Relaxed structures from a DFT study of these cases:
- the Al-O pair (Al on Ir's site and O off-centre on a vacant Ir site) in Ir (Fm-3m); 108-site supercell
- Al on Ir's site in Ir (Fm-3m); 108-site supercell
- O off-centre on a vacant Ir site in Ir (Fm-3m); 108-site supercell

They can include metastable forms, forms that only their symmetry keeps from distorting, and reference structures, such as a clean host or a free molecule. Many lattices were held, and may come from another functional. Learned potentials proposed many of the starting structures, and made any amorphous part.

A supercell with O in place of Ir (107 Ir and 1 O atoms), relaxed in r2SCAN:
108
Lattice="0 -11.5579 0 -11.5579 0 0 0 0 -11.5579" pbc="T T T"
Ir 0 -11.557 -11.557
Ir -9.633 -9.632 -11.557
Ir -1.925 -9.632 -11.557
Ir 0 -7.707 -11.557
Ir -9.633 -11.557 -9.632
Ir -1.925 -11.557 -9.632
Ir -7.728 -9.632 -9.632
Ir -3.83 -9.632 -9.632
O 0 -9.632 -9.632
Ir -9.633 -7.707 -9.632
Ir -5.779 -7.706 -9.632
Ir -1.925 -7.707 -9.632
Ir -7.718 -5.792 -9.632
Ir -3.84 -5.792 -9.632
Ir 0 -5.802 -9.632
Ir -9.633 -3.853 -9.632
Ir -5.779 -3.853 -9.632
Ir -1.925 -3.853 -9.632
Ir -7.718 -1.913 -9.632
Ir -3.84 -1.913 -9.632
Ir 0 -1.903 -9.632
Ir -5.779 0.001 -9.632
Ir 0 -11.557 -7.707
Ir -9.633 -9.632 -7.707
Ir -5.779 -9.632 -7.706
Ir -1.925 -9.632 -7.707
Ir -7.703 -7.704 -7.704
Ir -3.855 -7.704 -7.704
Ir 0 -7.707 -7.707
Ir -9.631 -5.776 -7.704
Ir -5.779 -5.776 -7.705
Ir -1.927 -5.776 -7.704
Ir -7.703 -3.853 -7.705
Ir -3.855 -3.853 -7.705
Ir 0 -3.853 -7.706
Ir -9.631 -1.929 -7.704
Ir -5.779 -1.929 -7.705
Ir -1.927 -1.929 -7.704
Ir -7.703 -0.001 -7.704
Ir -3.855 -0.001 -7.704
Ir -7.718 -9.632 -5.792
Ir -3.84 -9.632 -5.792
Ir 0 -9.632 -5.802
Ir -9.631 -7.704 -5.776
Ir -5.779 -7.705 -5.776
Ir -1.927 -7.704 -5.776
Ir -7.704 -5.778 -5.778
Ir -3.854 -5.778 -5.778
Ir 0 -5.792 -5.792
Ir -9.632 -3.853 -5.776
Ir -5.779 -3.853 -5.778
Ir -1.926 -3.853 -5.776
Ir -7.704 -1.927 -5.778
Ir -3.854 -1.927 -5.778
Ir 0 -1.913 -5.792
Ir -9.631 -0.001 -5.776
Ir -5.779 0 -5.776
Ir -1.927 -0.001 -5.776
Ir -9.633 -9.632 -3.853
Ir -5.779 -9.632 -3.853
Ir -1.925 -9.632 -3.853
Ir -7.703 -7.705 -3.853
Ir -3.855 -7.705 -3.853
Ir 0 -7.706 -3.853
Ir -9.632 -5.776 -3.853
Ir -5.779 -5.778 -3.853
Ir -1.926 -5.776 -3.853
Ir -7.704 -3.853 -3.853
Ir -3.854 -3.853 -3.853
Ir 0 -3.853 -3.853
Ir -9.632 -1.929 -3.853
Ir -5.779 -1.928 -3.853
Ir -1.926 -1.929 -3.853
Ir -7.703 0 -3.853
Ir -3.855 0 -3.853
Ir 0 0.001 -3.853
Ir -7.718 -9.632 -1.913
Ir -3.84 -9.632 -1.913
Ir 0 -9.632 -1.903
Ir -9.631 -7.704 -1.929
Ir -5.779 -7.705 -1.929
Ir -1.927 -7.704 -1.929
Ir -7.704 -5.778 -1.927
Ir -3.854 -5.778 -1.927
Ir 0 -5.792 -1.913
Ir -9.632 -3.853 -1.929
Ir -5.779 -3.853 -1.928
Ir -1.926 -3.853 -1.929
Ir -7.704 -1.927 -1.927
Ir -3.854 -1.927 -1.927
Ir 0 -1.913 -1.913
Ir -9.631 -0.001 -1.929
Ir -5.779 0 -1.929
Ir -1.927 -0.001 -1.929
Ir -5.779 -9.632 0.001
Ir -7.703 -7.704 -0.001
Ir -3.855 -7.704 -0.001
Ir -9.631 -5.776 -0.001
Ir -5.779 -5.776 0
Ir -1.927 -5.776 -0.001
Ir -7.703 -3.853 0
Ir -3.855 -3.853 0
Ir 0 -3.853 0.001
Ir -9.631 -1.929 -0.001
Ir -5.779 -1.929 0
Ir -1.927 -1.929 -0.001
Ir -7.703 -0.001 -0.001
Ir -3.855 -0.001 -0.001

A supercell with O in place of Ir (107 Ir and 1 O atoms), relaxed in r2SCAN:
108
Lattice="0 -11.5579 0 -11.5579 0 0 0 0 -11.5579" pbc="T T T"
Ir -7.708 -11.556 -11.552
Ir -3.85 -11.556 -11.554
Ir -7.703 -3.851 -11.555
Ir -3.855 -3.852 -11.557
Ir -5.78 -1.927 -11.555
Ir -0.004 -11.555 -11.549
Ir 0 -7.724 -11.536
O -11.507 -10.511 -9.654
Ir -9.639 -11.555 -9.63
Ir -5.779 -11.553 -9.632
Ir -7.722 -9.614 -9.631
Ir -3.835 -9.617 -9.631
Ir -9.653 -7.723 -9.632
Ir -5.779 -7.705 -9.632
Ir -1.903 -7.726 -9.632
Ir -7.707 -5.785 -9.632
Ir -3.85 -5.786 -9.632
Ir 0 -5.805 -9.632
Ir -9.631 -3.861 -9.632
Ir -5.775 -3.867 -9.632
Ir -1.928 -3.861 -9.631
Ir -0.002 -1.957 -9.631
Ir -7.717 -1.912 -9.632
Ir -3.841 -1.911 -9.631
Ir -1.927 -0.003 -9.63
Ir -7.708 -11.556 -7.711
Ir -3.85 -11.555 -7.709
Ir -9.618 -9.606 -7.691
Ir -5.779 -9.628 -7.704
Ir -1.936 -9.609 -7.696
Ir -7.706 -7.703 -7.704
Ir -3.851 -7.704 -7.705
Ir 0 -7.726 -7.728
Ir -9.63 -5.783 -7.704
Ir -5.779 -5.775 -7.7
Ir -1.927 -5.784 -7.704
Ir -7.702 -3.852 -7.708
Ir -3.855 -3.853 -7.707
Ir -0.001 -3.861 -7.704
Ir -9.624 -1.945 -7.697
Ir -5.78 -1.927 -7.709
Ir -1.935 -1.944 -7.697
Ir -0.004 0.001 -7.711
Ir -9.636 -11.556 -5.781
Ir -1.922 -11.555 -5.782
Ir -7.704 -9.635 -5.777
Ir -3.853 -9.635 -5.778
Ir 0 -9.616 -5.796
Ir -9.631 -7.704 -5.781
Ir -5.778 -7.701 -5.773
Ir -1.927 -7.704 -5.78
Ir -7.707 -5.778 -5.78
Ir -3.851 -5.778 -5.781
Ir 0.001 -5.785 -5.781
Ir -9.633 -3.851 -5.777
Ir -5.779 -3.851 -5.778
Ir -1.924 -3.853 -5.776
Ir -7.702 -1.925 -5.776
Ir -3.855 -1.925 -5.776
Ir -0.001 -1.91 -5.791
Ir -5.78 -0.001 -5.785
Ir 0 -11.553 -3.852
Ir -9.63 -9.628 -3.853
Ir -5.778 -9.635 -3.853
Ir -1.927 -9.628 -3.853
Ir -7.699 -7.701 -3.853
Ir -3.859 -7.701 -3.853
Ir 0.001 -7.704 -3.853
Ir -9.626 -5.774 -3.852
Ir -5.779 -5.776 -3.853
Ir -1.931 -5.775 -3.853
Ir -7.705 -3.851 -3.853
Ir -3.853 -3.851 -3.853
Ir 0 -3.866 -3.854
Ir -9.635 -1.926 -3.852
Ir -5.779 -1.926 -3.853
Ir -1.923 -1.927 -3.852
Ir -7.712 -0.001 -3.852
Ir -3.846 -0.001 -3.852
Ir -9.637 -11.556 -1.924
Ir -1.921 -11.555 -1.923
Ir -7.704 -9.635 -1.928
Ir -3.854 -9.635 -1.928
Ir 0 -9.615 -1.909
Ir -9.631 -7.704 -1.925
Ir -5.778 -7.701 -1.933
Ir -1.927 -7.703 -1.926
Ir -7.707 -5.778 -1.925
Ir -3.851 -5.778 -1.924
Ir 0 -5.785 -1.925
Ir -9.634 -3.851 -1.928
Ir -5.779 -3.851 -1.927
Ir -1.924 -3.852 -1.93
Ir -7.702 -1.925 -1.929
Ir -3.856 -1.925 -1.929
Ir -0.001 -1.91 -1.914
Ir -5.78 -0.001 -1.92
Ir -9.617 -9.606 -0.015
Ir -5.779 -9.628 -0.001
Ir -1.939 -9.608 -0.011
Ir -7.706 -7.703 -0.001
Ir -3.851 -7.704 -0.001
Ir -9.63 -5.783 -0.001
Ir -5.779 -5.775 -0.006
Ir -1.927 -5.784 -0.001
Ir 0 -3.861 -0.001
Ir -9.624 -1.946 -0.008
Ir -1.935 -1.945 -0.008

A supercell with interstitial O (108 Ir and 1 O atoms), relaxed in r2SCAN:
109
Lattice="0 -11.5579 0 -11.5579 0 0 0 0 -11.5579" pbc="T T T"
Ir -3.853 -7.705 -11.553
Ir -9.632 -1.926 -11.553
Ir -9.632 -7.705 -9.816
Ir -7.701 -9.636 -9.636
Ir -3.853 -9.643 -9.643
Ir -0.004 -9.636 -9.636
Ir -5.756 -7.705 -9.646
Ir -1.95 -7.705 -9.646
Ir -7.701 -5.775 -9.636
Ir -3.853 -5.768 -9.643
Ir -0.004 -5.775 -9.636
Ir -9.632 -3.829 -9.646
Ir -5.773 -3.847 -9.633
Ir -1.932 -3.847 -9.633
Ir -7.694 -1.926 -9.643
Ir -3.853 -1.926 -9.623
Ir -0.011 -1.926 -9.643
Ir -9.632 -0.023 -9.646
Ir -5.773 -0.006 -9.633
Ir -1.932 -0.006 -9.633
Ir -3.853 -11.553 -7.705
Ir -9.632 -9.816 -7.705
Ir -5.756 -9.646 -7.705
Ir -1.95 -9.646 -7.705
O -9.632 -7.705 -7.705
Ir -7.52 -7.705 -7.705
Ir -3.853 -7.705 -7.705
Ir -0.185 -7.705 -7.705
Ir -5.756 -5.765 -7.705
Ir -1.95 -5.765 -7.705
Ir -9.632 -5.594 -7.705
Ir -3.853 -3.858 -7.705
Ir -7.691 -3.829 -7.705
Ir -0.014 -3.829 -7.705
Ir -9.632 -1.926 -7.705
Ir -5.784 -1.926 -7.705
Ir -1.921 -1.926 -7.705
Ir -7.691 -0.023 -7.705
Ir -0.014 -0.023 -7.705
Ir -7.701 -9.636 -5.775
Ir -3.853 -9.643 -5.768
Ir -0.004 -9.636 -5.775
Ir -5.756 -7.705 -5.765
Ir -1.95 -7.705 -5.765
Ir -7.701 -5.775 -5.775
Ir -3.853 -5.768 -5.768
Ir -0.004 -5.775 -5.775
Ir -9.632 -3.829 -5.765
Ir -5.773 -3.847 -5.778
Ir -1.932 -3.847 -5.778
Ir -7.694 -1.926 -5.768
Ir -3.853 -1.926 -5.787
Ir -0.011 -1.926 -5.768
Ir -9.632 -0.023 -5.765
Ir -5.773 -0.006 -5.778
Ir -1.932 -0.006 -5.778
Ir -9.632 -7.705 -5.594
Ir -3.853 -7.705 -3.858
Ir -9.632 -1.926 -3.858
Ir -9.632 -9.646 -3.829
Ir -5.773 -9.633 -3.847
Ir -1.932 -9.633 -3.847
Ir -7.691 -7.705 -3.829
Ir -0.014 -7.705 -3.829
Ir -9.632 -5.765 -3.829
Ir -5.773 -5.778 -3.847
Ir -1.932 -5.778 -3.847
Ir -7.704 -3.847 -3.847
Ir -3.853 -3.849 -3.849
Ir -0.001 -3.847 -3.847
Ir -5.776 -1.926 -3.849
Ir -1.93 -1.926 -3.849
Ir -7.704 -0.006 -3.847
Ir -3.853 -0.003 -3.849
Ir -0.001 -0.006 -3.847
Ir -9.632 -11.553 -1.926
Ir -7.694 -9.643 -1.926
Ir -3.853 -9.623 -1.926
Ir -0.011 -9.643 -1.926
Ir -9.632 -7.705 -1.926
Ir -5.784 -7.705 -1.926
Ir -1.921 -7.705 -1.926
Ir -7.694 -5.768 -1.926
Ir -3.853 -5.787 -1.926
Ir -0.011 -5.768 -1.926
Ir -9.632 -3.858 -1.926
Ir -5.776 -3.849 -1.926
Ir -1.93 -3.849 -1.926
Ir -11.55 -1.926 -1.926
Ir -7.713 -1.926 -1.926
Ir -3.853 -1.926 -1.926
Ir -5.776 -0.003 -1.926
Ir -1.93 -0.003 -1.926
Ir -9.632 -9.646 -0.023
Ir -5.773 -9.633 -0.006
Ir -1.932 -9.633 -0.006
Ir -7.691 -7.705 -0.023
Ir -0.014 -7.705 -0.023
Ir -9.632 -5.765 -0.023
Ir -5.773 -5.778 -0.006
Ir -1.932 -5.778 -0.006
Ir -7.704 -3.847 -0.006
Ir -3.853 -3.849 -0.003
Ir -0.001 -3.847 -0.006
Ir -5.776 -1.926 -0.003
Ir -1.93 -1.926 -0.003
Ir -7.704 -0.006 -0.006
Ir -3.853 -0.003 -0.003
Ir -0.001 -0.006 -0.006

A supercell with Al in place of Ir and O in place of Ir (1 Al, 106 Ir and 1 O atoms), relaxed in r2SCAN:
108
Lattice="0 -11.5579 0 -11.5579 0 0 0 0 -11.5579" pbc="T T T"
Ir -3.824 -11.554 -11.527
Ir -1.922 -1.897 -11.527
Al -11.478 -9.552 -9.737
Ir -7.713 -9.634 -9.633
Ir -3.858 -9.635 -9.645
Ir -9.624 -7.697 -9.635
Ir -5.781 -7.704 -9.633
Ir -1.933 -7.714 -9.641
Ir -7.687 -5.76 -9.63
Ir -3.865 -5.766 -9.633
Ir -0.002 -5.786 -9.633
Ir -9.63 -3.855 -9.633
Ir -5.772 -3.846 -9.629
Ir -1.925 -3.832 -9.634
Ir -7.693 -1.939 -9.633
Ir -3.825 -1.899 -9.628
Ir -0.003 -1.932 -9.645
Ir -9.64 -0.006 -9.641
Ir -5.758 0.001 -9.634
O -1.069 -10.701 -8.998
Ir -9.647 -9.641 -7.722
Ir -5.783 -9.629 -7.705
Ir -2.04 -9.566 -7.667
Ir -7.713 -7.706 -7.705
Ir -3.866 -7.691 -7.704
Ir -0.009 -7.721 -7.722
Ir -9.633 -5.786 -7.705
Ir -5.779 -5.78 -7.698
Ir -1.927 -5.778 -7.706
Ir -11.555 -3.857 -7.705
Ir -7.707 -3.853 -7.698
Ir -3.852 -3.848 -7.705
Ir -9.617 -1.94 -7.704
Ir -5.774 -1.926 -7.705
Ir -1.933 -1.927 -7.717
Ir -11.493 -0.113 -7.667
Ir -7.704 -0.001 -7.706
Ir -3.854 -0.007 -7.717
Ir -5.775 -11.555 -5.783
Ir -7.702 -9.635 -5.773
Ir -3.864 -9.633 -5.766
Ir -0.001 -9.632 -5.789
Ir -9.635 -7.709 -5.785
Ir -5.784 -7.704 -5.776
Ir -1.926 -7.703 -5.777
Ir -7.707 -5.78 -5.784
Ir -3.853 -5.774 -5.773
Ir -0.003 -5.776 -5.773
Ir -9.63 -3.857 -5.776
Ir -5.779 -3.853 -5.783
Ir -1.924 -3.849 -5.783
Ir -7.7 -1.927 -5.773
Ir -3.857 -1.93 -5.78
Ir -0.002 -1.938 -5.766
Ir -9.629 0 -5.777
Ir -1.938 -0.012 -5.793
Ir -9.631 -9.634 -3.858
Ir -1.926 -9.634 -3.853
Ir -7.705 -7.702 -3.855
Ir -3.854 -7.697 -3.852
Ir -0.002 -7.704 -3.858
Ir -9.628 -5.779 -3.855
Ir -5.781 -5.777 -3.854
Ir -7.704 -3.854 -3.854
Ir -3.855 -3.854 -3.852
Ir -9.623 -1.928 -3.852
Ir -5.78 -1.928 -3.852
Ir -1.927 -1.929 -3.852
Ir -3.855 -0.001 -3.852
Ir -0.003 0.001 -3.853
Ir -5.787 -9.628 -3.844
Ir -1.928 -5.765 -3.84
Ir -11.555 -3.861 -3.844
Ir -7.691 -0.002 -3.84
Ir -7.702 -9.628 -1.935
Ir -3.863 -9.629 -1.935
Ir 0.001 -9.631 -1.917
Ir -9.632 -7.706 -1.929
Ir -5.78 -7.703 -1.931
Ir -1.927 -7.707 -1.923
Ir -11.554 -5.776 -1.935
Ir -7.705 -5.779 -1.927
Ir -3.853 -5.777 -1.93
Ir -9.63 -3.853 -1.931
Ir -5.775 -3.849 -1.925
Ir -1.929 -3.838 -1.914
Ir -11.556 -1.937 -1.935
Ir -7.703 -1.926 -1.93
Ir -3.85 -1.924 -1.923
Ir -9.633 -0.001 -1.923
Ir -5.764 -0.002 -1.914
Ir -1.93 -0.003 -1.901
Ir -9.625 -9.634 -0.005
Ir -5.781 -9.629 -0.004
Ir -1.94 -9.634 -0.024
Ir -7.706 -7.7 -0.003
Ir -3.854 -7.704 -0.001
Ir -0.002 -7.699 -0.005
Ir -9.626 -5.779 -0.003
Ir -5.781 -5.773 -0.007
Ir -1.929 -5.777 -0.004
Ir -11.556 -3.854 -0.004
Ir -7.699 -3.854 -0.007
Ir -3.852 -3.845 0
Ir -9.63 -1.928 -0.001
Ir -5.771 -1.925 0
Ir -7.703 -0.003 -0.004
Ir -0.002 -0.014 -0.024

A supercell with Al in place of Ir and O in place of Ir (1 Al, 106 Ir and 1 O atoms), relaxed in r2SCAN:
108
Lattice="0 -11.5579 0 -11.5579 0 0 0 0 -11.5579" pbc="T T T"
Ir -1.931 -9.62 -11.551
Ir -0.005 -7.705 -11.552
Ir -1.926 -5.777 -11.551
Ir -7.7 -3.855 -11.556
O -10.279 -0.614 -10.258
Ir -5.798 -11.552 -9.629
Ir -1.914 -11.542 -9.621
Ir -7.747 -9.661 -9.636
Al -11.526 -9.644 -9.606
Ir -3.848 -9.628 -9.63
Ir -9.634 -7.737 -9.634
Ir -5.79 -7.717 -9.634
Ir -1.917 -7.714 -9.632
Ir -11.554 -5.788 -9.631
Ir -7.696 -5.779 -9.631
Ir -3.881 -5.786 -9.634
Ir -5.771 -3.861 -9.632
Ir -1.926 -3.853 -9.631
Ir -9.621 -3.849 -9.619
Ir -7.682 -1.927 -9.616
Ir -3.859 -1.93 -9.63
Ir -0.031 -1.951 -9.537
Ir -0.003 -11.545 -7.667
Ir -9.641 -9.658 -7.72
Ir -5.785 -9.631 -7.706
Ir -1.927 -9.628 -7.709
Ir -7.713 -7.714 -7.708
Ir -3.852 -7.702 -7.704
Ir -0.005 -7.709 -7.711
Ir -9.629 -5.785 -7.702
Ir -5.777 -5.782 -7.697
Ir -1.933 -5.785 -7.706
Ir -7.7 -3.855 -7.701
Ir -3.856 -3.859 -7.701
Ir -0.001 -3.859 -7.699
Ir -9.611 -1.926 -7.687
Ir -5.781 -1.929 -7.703
Ir -1.933 -1.922 -7.7
Ir -7.729 -0.008 -7.733
Ir -3.856 -0.002 -7.7
Ir -7.7 -9.634 -5.778
Ir -3.861 -9.629 -5.773
Ir -0.002 -9.63 -5.79
Ir -9.635 -7.714 -5.791
Ir -5.783 -7.707 -5.782
Ir -1.924 -7.703 -5.777
Ir -7.704 -5.783 -5.777
Ir -3.852 -5.781 -5.779
Ir -0.006 -5.77 -5.776
Ir -9.63 -3.855 -5.78
Ir -1.93 -3.854 -5.773
Ir -5.777 -3.85 -5.778
Ir -7.704 -1.929 -5.777
Ir -3.851 -1.93 -5.778
Ir 0 -1.937 -5.771
Ir -9.628 0.001 -5.801
Ir -5.792 -0.005 -5.793
Ir -1.932 -0.001 -5.775
Ir -11.556 -11.556 -3.854
Ir -9.63 -9.628 -3.857
Ir -5.774 -9.629 -3.857
Ir -1.935 -9.631 -3.855
Ir -7.701 -7.697 -3.856
Ir -3.855 -7.701 -3.854
Ir -0.005 -7.703 -3.85
Ir -9.632 -5.793 -3.87
Ir -5.777 -5.779 -3.853
Ir -1.929 -5.777 -3.853
Ir -7.705 -3.861 -3.854
Ir -3.852 -3.853 -3.852
Ir -9.629 -1.924 -3.853
Ir -7.7 -0.001 -3.857
Ir -3.872 -0.005 -3.869
Ir -11.552 -3.856 -3.846
Ir -5.778 -1.932 -3.848
Ir -1.929 -1.923 -3.846
Ir -1.925 -11.555 -1.923
Ir -9.619 -11.546 -1.919
Ir -7.692 -9.628 -1.939
Ir -3.859 -9.631 -1.936
Ir -0.001 -9.623 -1.926
Ir -9.633 -7.698 -1.93
Ir -5.777 -7.701 -1.924
Ir -1.93 -7.699 -1.928
Ir -11.552 -5.767 -1.929
Ir -7.706 -5.78 -1.932
Ir -3.851 -5.78 -1.924
Ir -5.775 -3.853 -1.927
Ir -1.927 -3.854 -1.928
Ir -9.628 -3.848 -1.921
Ir -7.701 -1.927 -1.934
Ir -3.844 -1.92 -1.926
Ir -0.002 -1.936 -1.938
Ir -5.777 -0.004 -1.926
Ir -7.684 -11.545 0.001
Ir -0.029 -11.445 -0.034
Ir -9.614 -9.605 -0.026
Ir -5.778 -9.629 -0.002
Ir -7.705 -7.706 -0.001
Ir -3.848 -7.702 -0.003
Ir -9.629 -5.781 0.001
Ir -5.779 -5.773 -0.01
Ir -3.846 -3.852 0.001
Ir -0.003 -3.856 -0.003
Ir -9.543 -1.947 -0.02
Ir -5.779 -1.928 -0.002
Ir -1.926 -1.925 0
Ir -3.852 -0.002 0

A supercell with Al in place of Ir and O in place of Ir (1 Al, 106 Ir and 1 O atoms), relaxed in r2SCAN:
108
Lattice="0 -11.5579 0 -11.5579 0 0 0 0 -11.5579" pbc="T T T"
Ir -9.642 -9.631 -11.555
Ir -0.003 -7.713 -11.552
Ir -1.929 -1.92 -11.556
Ir -3.852 -11.524 -11.524
Ir -0.01 -11.545 -11.545
Ir -1.945 -9.627 -11.544
Ir -5.813 -7.673 -9.728
Ir -9.642 -11.555 -9.631
Ir -1.945 -11.544 -9.627
Ir -7.708 -9.644 -9.644
Al -0.021 -9.632 -9.632
Ir -9.637 -7.712 -9.634
Ir -1.9 -7.7 -9.647
Ir -7.697 -5.773 -9.633
Ir -3.846 -5.779 -9.645
Ir 0.001 -5.789 -9.631
Ir -5.775 -3.852 -9.633
Ir -9.65 -3.835 -9.628
Ir -1.922 -3.849 -9.632
Ir -7.701 -1.933 -9.63
Ir -3.858 -1.912 -9.635
Ir -0.012 -1.904 -9.629
Ir -5.781 -0.023 -9.646
O -4.495 -8.991 -8.991
Ir -0.003 -11.552 -7.713
Ir -5.813 -9.728 -7.673
Ir -9.637 -9.634 -7.712
Ir -1.9 -9.647 -7.7
Ir -7.711 -7.704 -7.704
Ir -3.751 -7.675 -7.675
Ir 0 -7.714 -7.714
Ir -9.624 -5.781 -7.711
Ir -5.78 -5.777 -7.702
Ir -1.919 -5.773 -7.705
Ir -11.556 -3.856 -7.7
Ir -7.705 -3.86 -7.708
Ir -3.852 -3.852 -7.704
Ir -9.628 -1.926 -7.699
Ir -5.781 -1.928 -7.7
Ir -1.927 -1.926 -7.701
Ir -7.715 -0.006 -7.706
Ir -3.831 -0.015 -7.711
Ir -7.697 -9.633 -5.773
Ir -3.846 -9.645 -5.779
Ir 0.001 -9.631 -5.789
Ir -9.624 -7.711 -5.781
Ir -5.78 -7.702 -5.777
Ir -1.919 -7.705 -5.773
Ir -11.552 -5.771 -5.771
Ir -7.706 -5.78 -5.78
Ir -3.851 -5.78 -5.78
Ir -9.628 -3.854 -5.778
Ir -5.774 -3.86 -5.779
Ir -1.929 -3.851 -5.772
Ir -11.556 -1.935 -5.775
Ir -7.708 -1.931 -5.778
Ir -3.854 -1.927 -5.779
Ir -9.633 0 -5.772
Ir -5.781 -0.009 -5.771
Ir -1.923 -0.006 -5.776
Ir -5.775 -9.633 -3.852
Ir -11.556 -7.7 -3.856
Ir -7.705 -7.708 -3.86
Ir -3.852 -7.704 -3.852
Ir -9.628 -5.778 -3.854
Ir -5.774 -5.779 -3.86
Ir -1.929 -5.772 -3.851
Ir -11.556 -3.851 -3.851
Ir -7.704 -3.853 -3.853
Ir -9.63 -1.928 -3.852
Ir -5.785 -1.927 -3.856
Ir -9.65 -9.628 -3.835
Ir -1.922 -9.632 -3.849
Ir -3.856 -3.835 -3.835
Ir -1.927 -1.93 -3.848
Ir -11.554 -0.003 -3.849
Ir -7.712 -0.002 -3.85
Ir -3.853 -0.007 -3.848
Ir -1.929 -11.556 -1.92
Ir -7.701 -9.63 -1.933
Ir -3.858 -9.635 -1.912
Ir -0.012 -9.629 -1.904
Ir -9.628 -7.699 -1.926
Ir -5.781 -7.7 -1.928
Ir -1.927 -7.701 -1.926
Ir -11.556 -5.775 -1.935
Ir -7.708 -5.778 -1.931
Ir -3.854 -5.779 -1.927
Ir -9.63 -3.852 -1.928
Ir -5.785 -3.856 -1.927
Ir -1.927 -3.848 -1.93
Ir -7.705 -1.926 -1.926
Ir -3.856 -1.912 -1.912
Ir -0.004 -1.928 -1.928
Ir -9.636 -0.002 -1.927
Ir -5.781 -0.003 -1.926
Ir -5.781 -9.646 -0.023
Ir -7.715 -7.706 -0.006
Ir -3.831 -7.711 -0.015
Ir -9.633 -5.772 0
Ir -5.781 -5.771 -0.009
Ir -1.923 -5.776 -0.006
Ir -11.554 -3.849 -0.003
Ir -7.712 -3.85 -0.002
Ir -3.853 -3.848 -0.007
Ir -9.636 -1.927 -0.002
Ir -5.781 -1.926 -0.003
Ir -7.711 -0.005 -0.005

A supercell with Al in place of Ir and O in place of Ir (1 Al, 106 Ir and 1 O atoms), relaxed in r2SCAN:
108
Lattice="0 -11.5579 0 -11.5579 0 0 0 0 -11.5579" pbc="T T T"
Ir -9.637 -9.63 -11.552
Ir -11.556 -7.711 -11.552
Ir -7.702 -7.705 -11.554
Ir -9.631 -5.776 -11.554
Ir -1.933 -5.78 -11.555
Ir -7.706 -0.007 -11.555
Ir -3.868 -7.708 -11.54
Ir -9.634 -1.942 -11.54
Ir -5.776 -11.555 -9.633
Ir -1.925 -11.557 -9.639
Ir -9.637 -11.549 -9.63
Ir -7.714 -9.634 -9.629
Ir -3.841 -9.637 -9.633
Al -0.002 -9.634 -9.641
Ir -9.635 -7.709 -9.613
Ir -5.792 -7.708 -9.619
Ir -1.917 -7.71 -9.63
Ir -7.703 -5.777 -9.626
Ir -3.863 -5.769 -9.634
Ir -0.002 -5.788 -9.629
Ir -9.634 -3.865 -9.619
Ir -5.784 -3.858 -9.628
Ir -1.923 -3.85 -9.633
Ir -7.695 -1.936 -9.634
Ir -3.861 -1.934 -9.636
Ir -0.005 -1.915 -9.633
Ir -9.626 -9.628 -7.73
Ir -5.778 -9.633 -7.706
Ir -1.925 -9.632 -7.721
Ir -11.555 -7.699 -7.73
Ir -7.737 -7.709 -7.675
Ir -3.855 -7.704 -7.709
Ir -9.636 -5.811 -7.675
Ir -5.785 -5.78 -7.701
Ir -1.933 -5.775 -7.709
Ir -7.707 -3.859 -7.701
Ir -3.858 -3.85 -7.706
Ir -0.001 -3.852 -7.706
Ir -9.63 -1.929 -7.709
Ir -5.777 -1.931 -7.706
Ir -1.934 -1.927 -7.707
Ir -7.701 -0.006 -7.709
Ir -3.853 -0.008 -7.707
Ir 0 0.001 -7.721
Ir -0.037 -9.668 -5.889
Ir -9.619 -11.551 -5.794
Ir -7.681 -9.631 -5.789
Ir -3.861 -9.63 -5.774
Ir -5.799 -7.699 -5.781
Ir -1.92 -7.693 -5.794
Ir -7.734 -5.807 -5.776
Ir -3.857 -5.775 -5.781
Ir 0.001 -5.754 -5.789
Ir -9.626 -3.873 -5.781
Ir -5.791 -3.865 -5.774
Ir -1.932 -3.85 -5.779
Ir -11.556 -1.934 -5.774
Ir -7.701 -1.931 -5.781
Ir -3.869 -1.942 -5.777
Ir -5.776 -0.005 -5.779
Ir -1.926 0 -5.783
O -10.282 -8.356 -5.135
Ir -5.778 -9.633 -3.852
Ir -1.93 -9.631 -3.852
Ir -7.689 -7.687 -3.857
Ir -3.854 -7.702 -3.855
Ir -9.613 -5.763 -3.857
Ir -1.938 -5.773 -3.853
Ir -0.002 -3.852 -3.852
Ir -9.628 -1.927 -3.855
Ir -1.929 -1.919 -3.859
Ir -7.699 -0.011 -3.853
Ir -3.845 -0.003 -3.859
Ir 0.001 -0.003 -3.852
Ir -9.531 -9.664 -3.817
Ir -0.033 -7.605 -3.817
Ir -5.778 -5.778 -3.85
Ir -7.705 -3.852 -3.85
Ir -3.85 -3.852 -3.847
Ir -5.778 -1.923 -3.847
Ir -7.691 -9.631 -1.925
Ir -3.853 -9.627 -1.935
Ir -0.001 -9.633 -1.915
Ir -9.619 -7.692 -1.929
Ir -5.777 -7.704 -1.924
Ir -1.927 -7.704 -1.924
Ir -7.702 -5.776 -1.92
Ir -3.855 -5.779 -1.918
Ir 0.001 -5.765 -1.925
Ir -9.63 -3.85 -1.924
Ir -5.778 -3.852 -1.929
Ir -1.93 -3.847 -1.926
Ir -11.554 -1.926 -1.935
Ir -7.705 -1.928 -1.918
Ir -3.851 -1.924 -1.927
Ir -9.63 -0.001 -1.924
Ir -5.773 -0.004 -1.926
Ir -1.926 0 -1.925
Ir -3.851 -11.557 -0.002
Ir -11.553 -11.548 0.001
Ir -5.778 -9.637 -0.003
Ir -1.916 -9.627 0.001
Ir -5.776 -5.776 0.001
Ir -3.853 -3.851 -0.002
Ir -0.005 -3.851 -0.003
Ir -7.702 -3.849 0.001
Ir -5.777 -1.927 -0.002
Ir -1.925 -1.925 -0.002
